Relaxed structures: R-3c GaF3(10-14) on Pnma Sr3SiO(100)

2 cells of GaF3(10-14) on 1 of Sr3SiO(100), with [20-2-1] along [001]; the film is strained by +4.1% and +0.3% in the plane and −1.4% along its normal. The learned potential PET-MAD placed the film on the substrate, for up to three pairs of terminations. DFT then relaxed up to 6 Å on each side of the interface, with the rest of the substrate held and the rest of the film rigid, and the same atoms of each slab alone.

The interface (84 F, 28 Ga, 14 O, 14 Si and 42 Sr atoms), relaxed in r2SCAN+rVV10:
182
Lattice="7.1204 0 0 0 10.0566 0 0 0 57.6" pbc="T T F"
Sr 1.285 0.062 7.278
Sr 1.285 4.967 7.277
Sr 3.932 2.515 8.348
O 3.379 0.053 8.569
O 3.379 4.97 8.567
Sr 3.501 7.544 8.594
Si 0.223 7.542 8.71
Si 0.118 2.514 8.824
Sr 5.576 5.193 10.015
Sr 5.574 9.891 10.016
Sr 2.043 0.248 10.63
Sr 2.043 4.779 10.629
Si 3.635 7.543 11.982
O 7.112 0.012 12.126
Sr 6.735 2.515 12.113
O 7.113 5.014 12.125
Sr 0.329 7.543 12.097
Si 3.574 2.515 12.286
Sr 5.162 5.318 13.702
Sr 5.162 9.767 13.702
Sr 1.602 0.29 14.056
Sr 1.602 4.738 14.056
Si 7.096 7.543 15.539
Sr 3.958 2.514 15.611
O 3.56 0 15.655
O 3.56 5.028 15.655
Sr 3.163 7.543 15.7
Si 0.025 2.514 15.773
Sr 5.519 5.318 17.256
Sr 5.519 9.767 17.256
Sr 1.958 0.29 17.609
Sr 1.958 4.738 17.609
Si 3.585 7.543 19.092
O 0 0 19.209
Sr 6.723 2.514 19.165
O 0 5.028 19.209
Si 3.535 2.514 19.326
Sr 0.398 7.543 19.253
Sr 5.162 5.318 20.809
Sr 5.162 9.767 20.809
Sr 1.602 0.29 21.163
Sr 1.602 4.738 21.163
Si 7.096 7.543 22.646
Sr 3.958 2.514 22.718
O 3.56 0 22.763
O 3.56 5.028 22.763
Sr 3.163 7.543 22.807
Si 0.025 2.514 22.88
Sr 5.519 5.318 24.363
Sr 5.519 9.767 24.363
Sr 1.958 0.29 24.716
Sr 1.958 4.738 24.716
Sr 6.811 2.477 26.25
Sr 0.3 7.57 26.19
Si 3.542 7.585 26.154
O 7.106 5.029 26.272
O 0.015 10.047 26.28
Si 3.517 2.507 26.43
Sr 5.02 5.209 27.811
Sr 5.098 9.946 28.055
Sr 1.448 5.014 28.341
Sr 1.65 10.038 28.343
Si 6.849 7.503 29.352
O 3.46 5.073 29.518
Si 6.625 2.427 29.564
O 3.517 10.023 29.884
Sr 3.345 2.801 30.012
Sr 3.592 7.346 30.263
Ga 0.424 1.377 31.338
Ga 0.296 7.86 31.502
F 1.762 3.974 31.84
Sr 4.542 0.439 32.052
F 2.266 1.325 32.118
Sr 6.166 4.594 32.31
F 2.197 7.904 32.271
F 0.033 9.756 32.259
F 3.88 5.88 32.549
F 4.719 8.247 32.454
F 4.034 2.971 32.672
F 7.071 6.745 32.929
F 0.361 2.381 33.209
Ga 2.213 2.93 33.295
Ga 3.523 7.392 33.587
F 5.482 0.535 34.313
F 2.915 9.231 34.32
F 1.78 4.332 34.436
F 2.753 1.787 34.734
F 5.963 4.303 34.659
F 4.979 6.873 34.671
F 2.332 6.817 34.861
F 0.578 0.649 35.626
Ga 2.42 0.256 35.85
Ga 5.564 5.507 35.944
Ga 5.887 0.449 36.044
F 3.801 4.832 35.992
Ga 2.002 5.383 36.018
F 0.255 6.056 36.01
F 4.154 9.881 36.378
F 5.431 2.041 36.839
F 1.802 8.842 36.874
F 1.566 3.845 36.965
F 5.151 6.987 37.029
F 2.455 1.42 37.415
F 5.973 4.452 37.507
F 6.286 9.415 37.498
F 2.453 6.378 37.56
F 0.24 2.293 38.532
Ga 2.016 2.909 38.54
Ga 5.575 2.91 38.539
F 3.79 3.53 38.548
F 0.24 7.322 38.532
Ga 2.016 7.938 38.54
Ga 5.575 7.939 38.539
F 3.79 8.559 38.548
F 5.041 1.349 39.477
F 1.464 4.478 39.474
F 5.041 6.377 39.477
F 1.464 9.506 39.474
F 2.285 1.956 40.154
F 5.864 3.856 40.156
F 2.285 6.985 40.154
F 5.864 8.884 40.156
Ga 1.748 0.396 41.091
Ga 5.31 0.395 41.092
F 7.083 1.016 41.1
F 3.534 4.808 41.084
Ga 1.748 5.425 41.091
Ga 5.31 5.423 41.092
F 7.083 6.045 41.1
F 3.534 9.836 41.084
F 4.758 1.963 42.026
F 1.214 3.863 42.029
F 4.758 6.992 42.026
F 1.214 8.891 42.029
F 2.037 1.341 42.708
F 5.578 4.471 42.706
F 2.037 6.37 42.708
F 5.578 9.499 42.706
F 6.828 2.293 43.636
Ga 1.483 2.909 43.644
Ga 5.042 2.91 43.643
F 6.828 7.322 43.636
Ga 1.483 7.938 43.644
Ga 5.042 7.939 43.643
F 3.257 3.53 43.651
F 3.257 8.559 43.651
F 4.508 1.349 44.581
F 0.931 4.478 44.578
F 4.508 6.377 44.581
F 0.931 9.506 44.578
F 1.77 1.986 45.272
F 5.326 3.839 45.269
F 1.77 7.014 45.272
F 5.326 8.867 45.269
F 6.579 1.016 46.149
F 3.02 4.811 46.143
F 6.579 6.044 46.149
F 3.02 9.839 46.143
Ga 1.248 0.417 46.181
Ga 4.809 0.377 46.186
Ga 1.248 5.445 46.181
Ga 4.809 5.405 46.186
F 4.219 1.878 47.139
F 0.655 3.936 47.121
F 4.219 6.906 47.139
F 0.655 8.964 47.121
F 1.532 1.309 47.857
F 5.094 4.506 47.857
F 1.532 6.337 47.857
F 5.094 9.535 47.857
F 6.358 2.275 48.502
F 2.8 3.521 48.498
F 6.358 7.304 48.502
F 2.8 8.55 48.498
Ga 1.015 2.923 48.663
Ga 4.585 2.9 48.672
Ga 4.585 7.928 48.672
Ga 1.015 7.951 48.663
F 0.72 3.651 50.203
F 0.72 8.68 50.203
F 4.326 2.271 50.263
F 4.326 7.299 50.263

The strained slab of R-3c GaF3(10-14) alone (84 F and 28 Ga atoms), relaxed in r2SCAN+rVV10:
112
Lattice="7.1204 0 0 0 10.0566 0 0 0 32" pbc="T T F"
F 2.659 2.354 6.848
F 6.21 8.427 6.835
F 6.267 3.632 6.929
F 2.718 7.157 6.946
Ga 2.424 2.907 8.46
Ga 5.996 2.929 8.477
Ga 2.439 7.884 8.481
Ga 5.985 7.905 8.457
F 0.651 2.272 8.617
F 4.212 3.52 8.638
F 0.654 7.297 8.638
F 4.213 8.547 8.62
F 5.484 1.304 9.27
F 1.913 4.51 9.286
F 5.473 6.306 9.288
F 1.925 9.513 9.268
F 2.79 1.862 9.978
F 6.361 3.909 10.031
F 2.802 6.903 10.033
F 6.352 8.952 9.973
Ga 2.205 0.358 10.936
Ga 5.766 0.396 10.934
F 0.435 0.983 10.981
F 3.994 4.793 11
Ga 2.204 5.389 10.959
Ga 5.765 5.423 10.959
F 0.433 6.021 11.001
F 3.996 9.829 10.981
F 5.257 1.965 11.862
F 1.695 3.816 11.864
F 5.25 6.994 11.866
F 1.701 8.846 11.861
F 2.51 1.33 12.543
F 6.063 9.48 12.543
F 6.067 4.461 12.567
F 2.512 6.349 12.567
F 0.216 2.274 13.481
Ga 1.991 2.889 13.488
Ga 5.55 2.891 13.487
F 3.765 3.511 13.496
F 0.216 7.302 13.481
Ga 1.991 7.918 13.488
Ga 5.55 7.919 13.487
F 3.765 8.539 13.496
F 5.016 1.329 14.425
F 1.44 4.458 14.423
F 5.016 6.357 14.425
F 1.44 9.486 14.423
F 2.26 1.937 15.102
F 5.839 3.836 15.104
F 2.26 6.965 15.102
F 5.839 8.864 15.104
Ga 1.724 0.377 16.039
Ga 5.285 0.375 16.04
F 7.059 0.997 16.048
F 3.51 4.788 16.033
Ga 1.724 5.405 16.039
Ga 5.285 5.404 16.04
F 7.059 6.025 16.048
F 3.51 9.816 16.033
F 4.733 1.944 16.975
F 1.19 3.843 16.977
F 4.733 6.972 16.975
F 1.19 8.872 16.977
F 2.013 1.322 17.656
F 5.554 4.451 17.654
F 2.013 6.35 17.656
F 5.554 9.479 17.654
F 6.803 2.274 18.585
Ga 1.458 2.889 18.592
Ga 5.018 2.891 18.591
F 3.232 3.511 18.6
F 6.803 7.302 18.585
Ga 1.458 7.918 18.592
Ga 5.018 7.919 18.591
F 3.232 8.539 18.6
F 4.484 1.329 19.529
F 0.907 4.458 19.526
F 4.484 6.357 19.529
F 0.907 9.486 19.526
F 1.745 1.966 20.22
F 5.301 3.819 20.218
F 1.745 6.994 20.22
F 5.301 8.848 20.218
Ga 1.224 0.397 21.13
Ga 4.785 0.357 21.135
F 6.554 0.996 21.098
F 2.996 4.791 21.091
Ga 1.224 5.425 21.13
Ga 4.785 5.385 21.135
F 6.554 6.025 21.098
F 2.996 9.819 21.091
F 4.195 1.858 22.088
F 0.631 3.916 22.07
F 4.195 6.887 22.088
F 0.631 8.944 22.07
F 1.508 1.289 22.805
F 5.07 4.487 22.806
F 1.508 6.317 22.805
F 5.07 9.515 22.806
F 2.776 3.502 23.446
F 2.776 8.53 23.446
F 6.333 2.256 23.45
F 6.333 7.284 23.45
Ga 0.991 2.903 23.612
Ga 4.561 2.88 23.62
Ga 0.991 7.932 23.612
Ga 4.561 7.909 23.62
F 4.301 2.251 25.211
F 0.696 3.632 25.151
F 4.301 7.279 25.211
F 0.696 8.66 25.151
